Relaxed surfaces of CaTi2O4 (Cmcm)

Miller indices refer to the conventional cell with roughly a = 3.1 Å, b = 9.8 Å, c = 10.0 Å. A slab's termination, or an adsorbate's site, needn't be the most stable one. Unless it was free, the lattice is the bulk crystal's, which may come from another functional.

A (130) slab with CO added as an adsorbate (1 C, 8 Ca, 33 O and 16 Ti atoms), relaxed in r2SCAN+U with the first 16 atoms held:
58
Lattice="6.832 0 0 0 9.9862 0 0 0 23.3844" pbc="T T F"
O 3.79 7.49 6.173
Ca 6.099 7.494 6.343
O 1.171 6.04 6.663
O 1.176 8.944 6.663
Ti 3.235 5.78 6.92
Ti 3.236 9.204 6.919
O 5.297 5.134 7.089
O 5.302 9.841 7.087
Ti 0.467 0.596 7.347
Ti 0.465 4.401 7.346
O 2.569 1.005 7.462
O 6.688 2.498 7.504
O 2.567 3.993 7.462
Ca 4.328 2.501 7.615
Ca 1.36 7.493 8.58
O 5.896 7.49 8.621
O 3.278 6.087 8.909
O 3.282 8.896 8.913
Ti 5.359 5.641 9.066
Ti 5.357 9.328 9.069
O 0.537 0.035 9.33
O 0.535 4.956 9.32
Ti 2.586 0.708 9.533
Ti 2.579 4.293 9.54
O 4.626 1.064 9.748
O 4.624 3.902 9.681
O 1.969 2.483 10.015
Ca 6.456 2.498 10.044
Ca 3.55 7.465 10.789
O 1.174 7.509 10.869
O 5.394 6.051 11.191
O 5.402 8.924 11.196
Ti 0.628 5.671 11.361
Ti 0.63 9.308 11.354
O 2.709 0 11.582
O 2.626 4.963 11.565
Ti 4.624 4.356 11.849
Ti 4.561 0.563 11.933
O 6.673 1.066 12.024
O 6.721 3.889 11.985
O 4.146 2.427 12.292
Ca 1.841 2.558 12.303
O 3.401 7.473 12.972
Ca 5.665 7.477 13.211
O 0.586 6.023 13.394
O 0.679 8.93 13.425
O 4.603 9.96 13.673
O 4.648 4.859 13.817
Ti 2.584 5.854 13.856
Ti 2.536 8.963 13.87
Ti 0.093 0.886 14.033
Ti 6.766 4.217 13.981
O 1.957 1.026 14.245
O 1.948 4.005 14.245
Ca 3.833 2.602 14.59
O 6.15 2.487 14.712
C 2.468 7.321 15.302
O 2.66 8.426 15.841

A (130) slab with CO added as an adsorbate (1 C, 8 Ca, 33 O and 16 Ti atoms, net moment 2 μB), relaxed in r2SCAN+U with the first 16 atoms held:
58
Lattice="6.832 0 0 0 9.9862 0 0 0 23.3844" pbc="T T F"
O 3.79 7.49 6.173
Ca 6.099 7.494 6.343
O 1.171 6.04 6.663
O 1.176 8.944 6.663
Ti 3.235 5.78 6.92
Ti 3.236 9.204 6.919
O 5.297 5.134 7.089
O 5.302 9.841 7.087
Ti 0.467 0.596 7.347
Ti 0.465 4.401 7.346
O 2.569 1.005 7.462
O 6.688 2.498 7.504
O 2.567 3.993 7.462
Ca 4.328 2.501 7.615
Ca 1.36 7.493 8.58
O 5.896 7.49 8.621
O 3.269 6.096 8.926
O 3.274 8.888 8.925
Ti 5.333 5.672 9.067
Ti 5.344 9.327 9.072
O 0.528 0.042 9.304
O 0.516 4.964 9.329
Ti 2.572 0.704 9.524
Ti 2.556 4.289 9.521
O 4.623 1.093 9.67
O 4.611 3.917 9.714
O 1.975 2.506 10.029
Ca 6.48 2.471 9.991
O 1.171 7.5 10.856
Ca 3.505 7.51 10.897
O 5.352 6.069 11.212
O 5.35 8.912 11.208
Ti 0.571 5.765 11.332
Ti 0.566 9.345 11.4
O 2.629 5.053 11.564
O 2.632 9.976 11.572
Ti 4.665 0.686 11.83
Ti 4.595 4.327 11.805
O 6.71 1.106 11.939
O 6.692 3.888 11.978
Ca 1.746 2.412 12.35
O 4.057 2.536 12.296
Ca 5.623 7.57 13.312
O 0.534 6.032 13.396
O 3.265 7.469 13.373
O 0.598 8.937 13.382
Ti 2.586 5.614 13.531
Ti 2.632 9.382 13.552
O 4.672 0.147 13.784
Ti 6.602 4.255 13.836
O 4.739 4.904 13.809
O 2 1.04 14.234
O 1.843 3.981 14.171
Ti 6.705 0.636 14.268
O 6.202 2.617 14.527
Ca 3.873 2.399 14.577
C 6.541 9.936 16.181
O 6.392 9.49 17.243

A (130) slab with CO added as an adsorbate (1 C, 8 Ca, 33 O and 16 Ti atoms, net moment 2 μB), relaxed in r2SCAN+U with the first 16 atoms held:
58
Lattice="6.832 0 0 0 9.9862 0 0 0 23.3844" pbc="T T F"
O 3.79 7.49 6.173
Ca 6.099 7.494 6.343
O 1.171 6.04 6.663
O 1.176 8.944 6.663
Ti 3.235 5.78 6.92
Ti 3.236 9.204 6.919
O 5.297 5.134 7.089
O 5.302 9.841 7.087
Ti 0.467 0.596 7.347
Ti 0.465 4.401 7.346
O 2.569 1.005 7.462
O 6.688 2.498 7.504
O 2.567 3.993 7.462
Ca 4.328 2.501 7.615
Ca 1.36 7.493 8.58
O 5.896 7.49 8.621
O 3.271 6.094 8.923
O 3.277 8.887 8.926
Ti 5.34 5.659 9.067
Ti 5.342 9.315 9.073
O 0.528 0.025 9.31
O 0.522 4.953 9.317
Ti 2.568 0.7 9.526
Ti 2.568 4.284 9.521
O 4.618 3.899 9.66
O 4.627 1.064 9.753
O 1.976 2.486 10.028
Ca 6.485 2.52 9.977
O 1.168 7.491 10.861
Ca 3.506 7.472 10.894
O 5.353 6.058 11.203
O 5.353 8.897 11.211
Ti 0.575 5.685 11.374
Ti 0.569 9.272 11.378
O 2.627 5.025 11.55
O 2.692 9.968 11.577
Ti 4.632 4.305 11.81
Ti 4.718 0.655 11.892
O 6.613 1.08 11.927
O 6.704 3.873 11.939
Ca 1.734 2.429 12.346
O 4.077 2.447 12.253
Ca 5.636 7.424 13.317
O 0.576 5.982 13.41
O 3.273 7.469 13.358
O 0.566 8.908 13.355
Ti 2.656 5.566 13.53
Ti 2.564 9.324 13.52
O 4.664 0.112 13.675
O 4.663 4.864 13.769
Ti 6.715 4.183 13.966
O 1.971 0.992 14.22
O 1.97 3.914 14.193
Ti 6.717 0.62 14.328
Ca 3.857 2.511 14.569
O 6.14 2.525 14.64
C 6.556 9.824 16.195
O 6.431 9.34 17.244

A (130) slab with CO added as an adsorbate (1 C, 8 Ca, 33 O and 16 Ti atoms, net moment 2 μB), relaxed in r2SCAN+U with the first 16 atoms held:
58
Lattice="6.832 0 0 0 9.9862 0 0 0 23.3844" pbc="T T F"
O 3.79 7.49 6.173
Ca 6.099 7.494 6.343
O 1.171 6.04 6.663
O 1.176 8.944 6.663
Ti 3.235 5.78 6.92
Ti 3.236 9.204 6.919
O 5.297 5.134 7.089
O 5.302 9.841 7.087
Ti 0.467 0.596 7.347
Ti 0.465 4.401 7.346
O 2.569 1.005 7.462
O 6.688 2.498 7.504
O 2.567 3.993 7.462
Ca 4.328 2.501 7.615
Ca 1.36 7.493 8.58
O 5.896 7.49 8.621
O 3.268 6.094 8.925
O 3.277 8.885 8.92
Ti 5.337 5.66 9.066
Ti 5.347 9.311 9.073
O 0.528 0.026 9.322
O 0.521 4.961 9.317
Ti 2.57 0.692 9.529
Ti 2.566 4.288 9.509
O 4.62 1.06 9.743
O 4.617 3.898 9.658
O 1.969 2.482 9.988
Ca 6.463 2.499 10.002
O 1.163 7.502 10.872
Ca 3.502 7.497 10.915
O 5.352 6.057 11.196
O 5.371 8.906 11.218
Ti 0.572 5.695 11.366
Ti 0.601 9.294 11.394
O 2.606 4.962 11.554
O 2.705 9.967 11.569
Ti 4.638 4.315 11.807
Ti 4.568 0.599 11.876
O 6.624 1.09 11.962
O 6.703 3.885 11.953
O 4.107 2.442 12.233
Ca 1.798 2.525 12.277
O 3.332 7.395 13.247
Ca 5.655 7.487 13.301
O 0.563 5.995 13.403
O 0.581 8.995 13.419
Ti 2.677 5.59 13.52
O 4.631 0.114 13.671
O 4.658 4.782 13.782
Ti 2.609 9.231 13.894
Ti 0 0.869 13.984
Ti 6.742 4.197 13.965
O 1.908 1.154 14.144
O 1.936 3.952 14.221
Ca 3.825 2.535 14.56
O 6.132 2.494 14.713
C 2.632 8.743 15.867
O 2.625 8.493 17

A (130) slab with H2O added as an adsorbate (8 Ca, 2 H, 33 O and 16 Ti atoms), relaxed in r2SCAN+U with the first 16 atoms held:
59
Lattice="6.832 0 0 0 9.9862 0 0 0 23.3844" pbc="T T F"
O 3.79 7.49 6.173
Ca 6.099 7.494 6.343
O 1.171 6.04 6.663
O 1.176 8.944 6.663
Ti 3.235 5.78 6.92
Ti 3.236 9.204 6.919
O 5.297 5.134 7.089
O 5.302 9.841 7.087
Ti 0.467 0.596 7.347
Ti 0.465 4.401 7.346
O 2.569 1.005 7.462
O 6.688 2.498 7.504
O 2.567 3.993 7.462
Ca 4.328 2.501 7.615
Ca 1.36 7.493 8.58
O 5.896 7.49 8.621
O 3.267 6.097 8.928
O 3.273 8.886 8.923
Ti 5.337 5.662 9.07
Ti 5.342 9.32 9.068
O 0.526 0.031 9.319
O 0.522 4.962 9.321
Ti 2.571 0.707 9.52
Ti 2.567 4.289 9.519
O 4.622 1.086 9.677
O 4.617 3.911 9.679
O 1.975 2.498 10.024
Ca 6.475 2.5 10
O 1.169 7.489 10.872
Ca 3.504 7.499 10.884
O 5.346 6.077 11.206
O 5.358 8.908 11.21
Ti 0.564 5.701 11.362
Ti 0.576 9.288 11.366
O 2.606 5.005 11.582
O 2.628 9.947 11.557
Ti 4.636 0.677 11.82
Ti 4.628 4.321 11.826
O 6.71 1.106 11.959
O 6.698 3.895 11.958
Ca 1.786 2.524 12.333
O 4.079 2.498 12.284
Ca 5.634 7.505 13.266
O 0.56 6.009 13.419
O 3.277 7.491 13.375
O 0.577 8.979 13.418
Ti 2.665 5.605 13.539
Ti 2.673 9.392 13.531
O 4.679 0.135 13.801
O 4.667 4.9 13.792
Ti 6.755 0.782 13.963
Ti 6.684 4.246 13.956
O 1.97 1.045 14.2
O 1.933 3.989 14.285
Ca 3.918 2.394 14.617
O 6.214 2.503 14.682
H 2.251 3.592 15.879
O 2.813 3.185 16.606
H 3.012 3.893 17.222

A (130) slab with H2O added as an adsorbate (8 Ca, 2 H, 33 O and 16 Ti atoms), relaxed in r2SCAN+U with the first 16 atoms held:
59
Lattice="6.832 0 0 0 9.9862 0 0 0 23.3844" pbc="T T F"
O 3.79 7.49 6.173
Ca 6.099 7.494 6.343
O 1.171 6.04 6.663
O 1.176 8.944 6.663
Ti 3.235 5.78 6.92
Ti 3.236 9.204 6.919
O 5.297 5.134 7.089
O 5.302 9.841 7.087
Ti 0.467 0.596 7.347
Ti 0.465 4.401 7.346
O 2.569 1.005 7.462
O 6.688 2.498 7.504
O 2.567 3.993 7.462
Ca 4.328 2.501 7.615
Ca 1.36 7.493 8.58
O 5.896 7.49 8.621
O 3.268 6.097 8.927
O 3.272 8.886 8.924
Ti 5.338 5.662 9.069
Ti 5.34 9.32 9.068
O 0.525 0.032 9.319
O 0.522 4.963 9.32
Ti 2.57 0.707 9.52
Ti 2.567 4.29 9.519
O 4.621 1.085 9.677
O 4.618 3.91 9.678
O 1.976 2.499 10.023
Ca 6.475 2.499 9.998
O 1.168 7.49 10.873
Ca 3.504 7.495 10.886
O 5.348 6.076 11.207
O 5.354 8.907 11.211
Ti 0.566 5.699 11.363
Ti 0.573 9.285 11.364
O 2.611 5.015 11.577
O 2.622 9.953 11.562
Ti 4.634 0.677 11.82
Ti 4.627 4.319 11.822
O 6.707 1.105 11.957
O 6.701 3.892 11.955
Ca 1.787 2.513 12.333
O 4.08 2.498 12.283
Ca 5.633 7.499 13.271
O 0.559 6.006 13.421
O 3.277 7.491 13.374
O 0.573 8.978 13.418
Ti 2.666 5.603 13.541
Ti 2.671 9.39 13.534
O 4.676 0.139 13.802
O 4.666 4.887 13.793
Ti 6.744 0.775 13.958
Ti 6.682 4.244 13.952
O 1.963 1.036 14.219
O 1.94 3.973 14.251
Ca 3.921 2.421 14.618
O 6.226 2.501 14.697
H 2.103 3.441 15.809
O 2.571 2.993 16.573
H 1.975 2.282 16.825

A (130) slab with H2O added as an adsorbate (8 Ca, 2 H, 33 O and 16 Ti atoms), relaxed in r2SCAN+U with the first 16 atoms held:
59
Lattice="6.832 0 0 0 9.9862 0 0 0 23.3844" pbc="T T F"
O 3.79 7.49 6.173
Ca 6.099 7.494 6.343
O 1.171 6.04 6.663
O 1.176 8.944 6.663
Ti 3.235 5.78 6.92
Ti 3.236 9.204 6.919
O 5.297 5.134 7.089
O 5.302 9.841 7.087
Ti 0.467 0.596 7.347
Ti 0.465 4.401 7.346
O 2.569 1.005 7.462
O 6.688 2.498 7.504
O 2.567 3.993 7.462
Ca 4.328 2.501 7.615
Ca 1.36 7.493 8.58
O 5.896 7.49 8.621
O 3.269 6.098 8.925
O 3.27 8.887 8.927
Ti 5.339 5.663 9.067
Ti 5.34 9.319 9.068
O 0.524 0.034 9.318
O 0.523 4.964 9.321
Ti 2.57 0.707 9.519
Ti 2.567 4.29 9.519
O 4.62 1.085 9.676
O 4.619 3.911 9.676
O 1.974 2.498 10.023
Ca 6.474 2.496 9.998
O 1.165 7.495 10.876
Ca 3.502 7.487 10.888
O 5.353 6.077 11.21
O 5.35 8.906 11.207
Ti 0.573 5.702 11.364
Ti 0.57 9.3 11.368
O 2.619 5.033 11.563
O 2.613 9.972 11.578
Ti 4.64 0.675 11.817
Ti 4.631 4.325 11.813
O 6.699 1.101 11.966
O 6.703 3.891 11.958
Ca 1.765 2.469 12.327
O 4.069 2.499 12.27
Ca 5.646 7.494 13.273
O 0.572 6.003 13.421
O 3.288 7.488 13.378
O 0.586 8.984 13.418
Ti 2.67 5.589 13.536
Ti 2.69 9.38 13.539
O 4.685 0.116 13.791
O 4.667 4.851 13.796
Ti 6.69 0.715 14.021
Ti 6.731 4.221 13.957
O 1.963 3.949 14.224
O 2.02 1.029 14.292
Ca 3.88 2.535 14.534
O 6.182 2.514 14.708
H 1.233 0.642 15.891
O 0.337 0.439 16.251
H 6.813 1.326 16.416

A (130) slab (8 Ca, 32 O and 16 Ti atoms), relaxed in r2SCAN+U with the first 16 atoms held:
56
Lattice="6.832 0 0 0 9.9862 0 0 0 23.3844" pbc="T T F"
O 3.79 7.49 6.173
Ca 6.099 7.494 6.343
O 1.171 6.04 6.663
O 1.176 8.944 6.663
Ti 3.235 5.78 6.92
Ti 3.236 9.204 6.919
O 5.297 5.134 7.089
O 5.302 9.841 7.087
Ti 0.467 0.596 7.347
Ti 0.465 4.401 7.346
O 2.569 1.005 7.462
O 6.688 2.498 7.504
O 2.567 3.993 7.462
Ca 4.328 2.501 7.615
Ca 1.36 7.493 8.58
O 5.896 7.49 8.621
O 3.27 6.099 8.925
O 3.271 8.885 8.925
Ti 5.34 5.663 9.068
Ti 5.34 9.319 9.067
O 0.524 0.03 9.321
O 0.523 4.965 9.322
Ti 2.569 0.705 9.518
Ti 2.568 4.293 9.517
O 4.62 1.084 9.676
O 4.619 3.912 9.677
O 1.973 2.498 10.011
Ca 6.47 2.499 9.996
O 1.167 7.491 10.876
Ca 3.502 7.491 10.891
O 5.354 6.077 11.212
O 5.353 8.906 11.212
Ti 0.572 5.698 11.37
Ti 0.57 9.285 11.37
O 2.618 5.025 11.565
O 2.617 9.958 11.565
Ti 4.632 0.671 11.82
Ti 4.633 4.326 11.82
O 6.702 1.105 11.963
O 6.704 3.891 11.963
Ca 1.78 2.5 12.307
O 4.076 2.5 12.267
Ca 5.644 7.489 13.271
O 0.572 5.997 13.428
O 3.284 7.492 13.384
O 0.569 8.984 13.426
Ti 2.675 5.586 13.542
Ti 2.672 9.392 13.54
O 4.669 0.153 13.801
O 4.676 4.856 13.8
Ti 6.737 0.787 13.969
Ti 6.734 4.211 13.967
O 1.963 1.045 14.224
O 1.968 3.95 14.223
Ca 3.873 2.49 14.544
O 6.183 2.499 14.716
